Relaxed structures from a DFT study of gaseous InCl2(NH2); name: amidodichloroindium

They can include metastable forms and fragments. An ion may have rearranged or come apart. Learned potentials proposed many of the starting structures.

The neutral form of InCl2(NH2) (2 Cl, 2 H, 1 In and 1 N atoms, singlet), relaxed in ωB97X-D3(BJ):
6
pbc="F F F"
In 0.624 -0.129 -0.41
Cl 0.986 -2.143 -1.457
Cl 2.285 1.451 -0.588
N -1.104 0.282 0.489
H -1.121 1.032 1.163
H -1.67 -0.492 0.803

The cation of InCl2(NH2) (2 Cl, 2 H, 1 In and 1 N atoms, charge +1, doublet), relaxed in ωB97X-D3(BJ):
6
pbc="F F F"
In 0.973 -0.123 -0.593
Cl 0.812 -2.172 -1.462
Cl 2.039 1.808 -0.264
N -0.943 0.12 0.572
H -1.203 0.956 1.103
H -1.679 -0.589 0.646

The anion of InCl2(NH2) (2 Cl, 2 H, 1 In and 1 N atoms, charge -1, doublet), relaxed in ωB97X-D3(BJ):
6
pbc="F F F"
In 0.789 0.201 0.768
Cl -1.001 -0.036 2.448
Cl 1.679 -2.035 0.223
N -0.188 0.845 -0.985
H -1.18 0.918 -0.776
H -0.1 0.107 -1.678
